Relaxed structures: amorphous Fe55Nb20Ta13Si12

A learned potential made each cell by melting and quenching, and DFT then relaxed it at 0 K.

A cell of the glass, with its volume free (Fe54Nb19Si12Ta13), relaxed in r2SCAN:
98
Lattice="11.0608 0 0 0 11.0608 0 0 0 11.0608" pbc="T T T"
Nb 5.065 7.984 0.371
Fe 6.196 3.763 0.543
Fe 10.474 4.408 0.627
Fe 10.031 0.017 0.679
Ta 2.019 2.524 0.839
Nb 0.58 6.821 0.763
Nb 3.386 10.394 0.864
Fe 4.478 5.461 1.107
Si 6.934 5.947 1.169
Si 0.918 9.511 1.281
Fe 6.414 10.834 1.347
Fe 2.22 4.929 1.536
Fe 7.342 8.242 1.521
Fe 9.705 8.846 1.627
Fe 10.548 2.063 1.656
Si 4.177 3.336 2.009
Fe 2.84 7.543 1.981
Ta 8.438 3.64 2.117
Fe 6.287 2.09 2.211
Fe 1.316 0.671 2.361
Fe 3.998 1.021 2.54
Ta 9.281 6.486 2.48
Fe 8.383 0.917 2.609
Fe 5.131 6.769 2.808
Ta 0.167 4.321 2.878
Fe 6.078 4.478 2.893
Nb 5.066 9.245 3.04
Fe 7.805 9.721 3.246
Fe 2.47 9.854 3.209
Fe 0.581 8.129 3.28
Ta 10.546 10.49 3.511
Fe 2.11 2.665 3.56
Fe 9.881 2.303 3.945
Nb 3.097 5.236 3.91
Fe 7.152 7.177 3.889
Ta 5.998 0.565 4.222
Fe 4.731 2.841 4.202
Fe 0.204 6.24 4.493
Fe 7.425 2.758 4.551
Fe 8.892 4.794 4.557
Fe 3.163 0.751 4.733
Fe 2.459 7.64 4.757
Si 4.855 7.491 5.007
Ta 9.285 8.07 4.973
Fe 0.482 3.794 5.212
Nb 5.796 5.036 5.255
Fe 6.718 9.157 5.398
Fe 4.131 9.714 5.378
Si 1.655 9.825 5.424
Nb 8.507 0.23 5.47
Nb 0.528 1.246 5.52
Nb 3.111 3.203 6.202
Fe 7.825 6.452 6.199
Si 9.494 2.716 6.275
Si 1.603 5.517 6.317
Fe 0.551 7.844 6.345
Si 5.719 2.562 6.393
Si 10.419 9.986 6.411
Fe 3.737 6.263 6.62
Fe 7.597 4.08 6.772
Nb 10.017 5.495 6.803
Nb 5.351 11.002 7.079
Nb 6.072 7.695 7.325
Nb 2.217 0.602 7.396
Fe 7.62 1.565 7.435
Nb 3.183 8.824 7.448
Fe 7.611 9.91 7.726
Nb 0.634 3.271 7.846
Fe 5.243 4.789 7.758
Nb 9.372 8.134 8.099
Fe 0.799 9.584 8.186
Ta 9.835 0.564 8.438
Fe 4.347 2.191 8.361
Fe 2.945 4.828 8.407
Si 7.873 5.712 8.529
Fe 9.082 3.254 8.594
Nb 1.05 6.766 8.682
Fe 4.25 7.074 8.911
Nb 6.539 3.207 9.112
Fe 3.59 0.019 9.26
Fe 10.269 5.213 9.329
Fe 6.56 0.449 9.379
Fe 2.332 2.425 9.443
Fe 5.247 9.468 9.354
Fe 6.927 7.75 9.679
Fe 5.861 5.673 10.005
Fe 10.696 2.496 10.227
Si 1.298 4.523 10.232
Nb 2.388 8.659 10.225
Ta 1.084 0.247 10.253
Si 4.091 3.943 10.28
Fe 10.705 9.03 10.263
Ta 8.1 9.799 10.495
Fe 8.327 4.395 10.637
Fe 2.997 6.148 10.584
Ta 9.08 6.969 10.704
Ta 4.911 1.562 11.001
Ta 8.167 1.721 10.977

A cell of the glass, with its volume free (Fe56Nb21Si12Ta13), relaxed in r2SCAN:
102
Lattice="11.2492 0 0 0 11.2492 0 0 0 11.2492" pbc="T T T"
Fe 4.265 8.822 0.024
Fe 0.09 5.483 0.237
Fe 2.144 7.481 0.211
Ta 8.92 9.549 0.332
Ta 9.672 3.389 0.357
Ta 11.02 0.637 0.611
Fe 7.08 3.207 0.623
Fe 2.392 1.751 0.786
Nb 2.694 4.807 0.781
Si 6.299 9.497 0.879
Ta 4.665 2.725 1.133
Fe 8.416 5.548 1.217
Fe 8.535 1.089 1.358
Fe 9.884 7.404 1.405
Fe 0.28 9.254 1.368
Fe 4.14 6.912 1.577
Fe 6.192 5.255 1.841
Nb 4.379 11.213 2.003
Ta 0.845 3.198 2.096
Si 2.652 9.032 2.187
Nb 1.05 6.789 2.457
Fe 10.385 5.071 2.583
Nb 7.523 7.959 2.568
Fe 7.133 10.668 2.637
Fe 6.43 1.7 2.746
Fe 8.377 3.284 2.683
Fe 5.011 8.776 2.679
Fe 9.791 10.383 2.728
Fe 10.374 1.661 2.793
Nb 1.565 0.294 3.024
Si 4.074 5.04 3.002
Fe 3.241 2.806 3.166
Fe 9.787 8.125 3.66
Fe 5.926 3.82 3.877
Ta 8.251 5.472 3.92
Fe 8.412 1.079 4.039
Fe 5.751 6.535 4.002
Ta 3.182 7.303 4.235
Nb 0.867 9.18 4.189
Ta 1.843 4.632 4.417
Fe 3.573 9.996 4.368
Ta 10.338 3.452 4.549
Si 8.197 9.928 4.656
Fe 5.875 9.029 4.763
Fe 3.544 1.368 4.929
Ta 10.64 0.218 5.112
Nb 5.873 0.285 5.078
Nb 0.075 6.699 5.225
Fe 7.785 3.066 5.28
Fe 7.759 7.518 5.337
Fe 4.31 4.986 5.39
Fe 1.312 2.216 5.658
Fe 2.017 11.044 5.838
Fe 6.727 5.319 6.105
Fe 9.72 8.685 6.053
Fe 9.27 4.931 6.303
Fe 2.413 8.576 6.338
Fe 7.892 0.821 6.421
Nb 5.509 2.788 6.39
Fe 0.422 4.585 6.64
Nb 4.964 7.417 6.561
Fe 2.493 6.199 6.714
Fe 2.854 3.827 6.885
Fe 4.296 10.045 6.889
Fe 0.401 9.555 6.994
Nb 9.797 2.299 7.083
Nb 7.208 9.364 7.136
Si 9.647 10.74 7.384
Fe 8.911 6.85 7.468
Fe 0.551 0.767 7.558
Nb 3.471 1.492 7.739
Fe 7.494 3.794 7.827
Nb 0.052 7.229 7.969
Si 1.108 2.952 8.201
Nb 4.784 4.982 8.209
Si 2.197 10.549 8.216
Nb 6.239 0.616 8.324
Si 6.91 6.556 8.42
Fe 9.209 8.845 8.791
Nb 10.083 4.398 8.865
Nb 2.651 8.167 8.874
Fe 5.304 8.193 8.861
Nb 1.609 5.388 9.262
Si 4.361 10.265 9.299
Fe 8.662 11.247 9.409
Si 10.501 1.721 9.54
Fe 5.657 2.77 9.556
Ta 11.223 10.228 9.583
Fe 1.646 1.194 9.727
Fe 8.127 2.342 9.693
Fe 3.211 3.279 9.839
Si 6.967 9.554 9.771
Fe 7.451 4.732 10.104
Fe 3.834 6.408 10.144
Nb 9.142 6.621 10.221
Fe 4.089 0.998 10.469
Fe 0.053 7.865 10.533
Fe 0.85 3.234 10.69
Si 5.183 4.704 10.876
Ta 6.358 7.113 11.049
Nb 6.467 0.63 11.235
Ta 2.274 10.424 11.221

A cell of the glass, with its volume free (Fe54Nb19Si12Ta13), relaxed in r2SCAN:
98
Lattice="11.0867 0 0 0 11.0867 0 0 0 11.0867" pbc="T T T"
Fe 8.624 7.333 -0.001
Fe 10.274 5.274 0.113
Nb 6.047 3.194 0.279
Fe 9.508 0.523 0.435
Fe 3.603 4.84 0.46
Nb 1.875 8.986 0.555
Fe 2.272 2.27 0.823
Nb 5.886 5.968 1.218
Fe 0.752 0.411 1.362
Fe 10.326 2.866 1.501
Fe 6.977 8.319 1.488
Nb 9.951 9.165 1.547
Fe 7.975 4.068 1.703
Fe 5.603 0.928 1.821
Si 7.95 1.766 1.814
Fe 0.235 6.886 1.832
Si 2.717 6.907 1.817
Fe 4.593 8.286 1.79
Fe 7.638 10.511 2.004
Nb 1.567 4.47 2.075
Ta 8.774 6.254 2.227
Nb 3.318 10.84 2.248
Nb 4.251 3.288 2.482
Fe 9.804 0.73 2.873
Fe 1.182 8.944 2.977
Fe 3.967 5.701 3.213
Fe 5.57 9.91 3.18
Fe 6.449 2.759 3.316
Si 2.35 1.861 3.383
Fe 6.7 5.065 3.605
Fe 0.203 2.486 3.728
Fe 5.688 7.241 3.727
Fe 0.8 0.027 3.75
Si 10.848 4.91 3.866
Fe 3.5 8.401 3.904
Fe 10.295 7.428 3.972
Ta 8.836 3.144 4.132
Nb 7.767 8.406 4.053
Ta 1.709 6.607 4.285
Fe 9.649 9.881 4.338
Nb 7.411 0.526 4.359
Nb 4.606 1.309 4.79
Fe 8.76 5.714 4.828
Fe 4.833 4.333 4.858
Fe 2.935 10.432 4.86
Ta 2.207 3.981 5.043
Fe 10.182 0.88 5.368
Si 4.15 6.672 5.546
Ta 0.621 8.976 5.533
Fe 6.608 3.171 5.774
Nb 5.576 9.286 5.769
Nb 1.741 1.328 5.99
Fe 10.718 3.227 6.025
Nb 6.67 6.158 6.247
Fe 9.232 7.998 6.261
Ta 10.9 5.8 6.406
Fe 2.903 8.494 6.39
Fe 8.005 10.148 6.519
Fe 8.635 2.009 6.7
Si 8.551 4.384 6.746
Ta 6.346 0.895 7.076
Fe 2.222 6.297 7.072
Fe 4.098 2.201 7.194
Fe 10.199 10.292 7.165
Ta 4.406 4.666 7.333
Fe 1.46 10.324 7.493
Fe 7.224 8.123 7.61
Ta 3.938 10.532 7.722
Fe 10.959 1.415 7.817
Ta 1.678 3.683 7.875
Fe 11.037 8.081 7.91
Ta 4.74 7.639 8.112
Si 2.116 1.193 8.642
Nb 6.914 3.393 8.589
Nb 8.923 6.344 8.598
Ta 10.007 3.646 8.73
Fe 6.488 10.022 8.759
Fe 0.544 5.931 8.926
Nb 8.737 0.744 8.977
Fe 9.052 8.97 8.97
Nb 2.221 8.311 9.059
Fe 3.024 5.611 9.282
Fe 5.14 0.961 9.424
Fe 5.53 5.426 9.647
Nb 3.744 3.044 9.761
Nb 0.166 10.404 9.787
Si 6.532 7.76 10.043
Fe 0.384 1.853 10.276
Si 10.841 7.745 10.387
Si 1.258 4.096 10.474
Si 7.868 5.004 10.591
Fe 2.893 0.264 10.658
Fe 8.761 2.76 10.8
Fe 4.067 7.245 10.768
Si 7.905 9.785 10.835
Fe 6.981 0.854 10.856
Fe 1.59 6.34 11.018
Ta 5.035 9.882 10.987

A cell of the glass, with its volume free (Fe56Nb21Si12Ta13), relaxed in r2SCAN:
102
Lattice="11.2391 0 0 0 11.2391 0 0 0 11.2391" pbc="T T T"
Fe 6.456 9.336 0.057
Fe 10.995 4.79 0.188
Fe 6.358 0.493 0.545
Fe 0.692 8.885 0.524
Fe 7.403 2.8 0.935
Si 7.459 7.249 0.893
Fe 10.082 2.635 0.973
Nb 1.802 6.151 1.032
Fe 8.939 4.961 1.336
Nb 1.64 2.728 1.531
Fe 3.203 8.316 1.548
Nb 10.124 7.357 1.608
Fe 9.014 0.571 1.654
Ta 4.671 2.549 1.821
Ta 1.984 10.78 1.849
Si 4.094 5.553 2.117
Fe 7.696 9.759 2.088
Nb 6.578 5.126 2.187
Fe 5.514 8.102 2.184
Fe 10.58 9.978 2.194
Ta 4.814 10.685 2.199
Fe 11.195 1.048 2.781
Fe 1.079 8.397 2.842
Si 8.548 3.302 2.931
Nb 6.987 1.172 3.043
Fe 11.033 3.791 3.02
Fe 0.419 6.069 3.143
Fe 7.72 7.675 3.26
Fe 2.467 4.2 3.425
Fe 2.691 6.627 3.717
Ta 2.906 1.308 3.771
Fe 3.377 9.201 3.833
Fe 4.948 3.845 3.985
Ta 9.319 5.63 3.995
Fe 10.134 8.166 4.063
Nb 9.041 10.49 4.233
Fe 9.544 1.751 4.28
Nb 5.115 6.902 4.422
Ta 6.167 9.779 4.471
Nb 0.888 10.484 4.574
Fe 7.014 5.492 4.747
Fe 5.261 1.409 4.75
Fe 0.776 2.383 4.762
Fe 1.062 7.814 5.132
Ta 7.506 3.081 5.495
Ta 0.982 5.134 5.499
Fe 7.353 0.627 5.636
Fe 10.197 3.724 5.587
Ta 7.882 7.877 5.732
Fe 3.942 10.851 5.685
Nb 3.157 3.319 5.942
Fe 5.469 4.505 6.195
Fe 3.422 6.226 6.243
Si 10.341 6.825 6.206
Si 2.82 8.732 6.205
Fe 10.433 9.214 6.29
Nb 10.375 0.857 6.535
Si 2.004 0.985 6.462
Fe 5.01 8.54 6.465
Fe 8.557 5.338 6.572
Si 8.44 10.196 6.938
Ta 5.195 1.854 7.248
Fe 1.073 10.103 7.154
Fe 6.014 10.505 7.165
Fe 0.662 2.91 7.314
Nb 6.159 6.564 7.545
Si 9.233 3.221 7.587
Fe 2.052 4.787 7.746
Nb 1.164 7.4 7.779
Fe 6.858 3.844 8.056
Nb 7.76 1.223 8.193
Fe 3.694 7.314 8.34
Nb 3.345 10.42 8.341
Nb 9.365 7.959 8.379
Fe 3.034 2.253 8.496
Ta 10.75 5.18 8.524
Nb 4.385 4.578 8.602
Fe 1.147 0.756 8.791
Si 8.152 5.634 8.775
Fe 9.89 10.834 8.825
Si 5.447 8.848 9.001
Fe 7.553 9.906 9.131
Fe 10.431 1.984 9.241
Fe 0.347 9.378 9.352
Fe 5.546 0.043 9.554
Si 2.345 5.8 9.788
Fe 7.225 7.536 9.826
Nb 1.334 3.306 10.023
Ta 5.872 2.565 10.161
Nb 8.768 3.552 10.184
Fe 0.136 7.049 10.292
Si 2.402 8.154 10.284
Fe 8.399 0.85 10.625
Fe 6.679 5.11 10.606
Fe 2.032 10.474 10.586
Fe 9.187 6.328 10.654
Nb 3.371 1.255 10.919
Nb 4.748 6.845 10.99
Nb 9.229 9.276 11.043
Fe 4.189 9.755 11.047
Ta 11.172 0.489 11.213
Fe 3.818 4.199 11.223
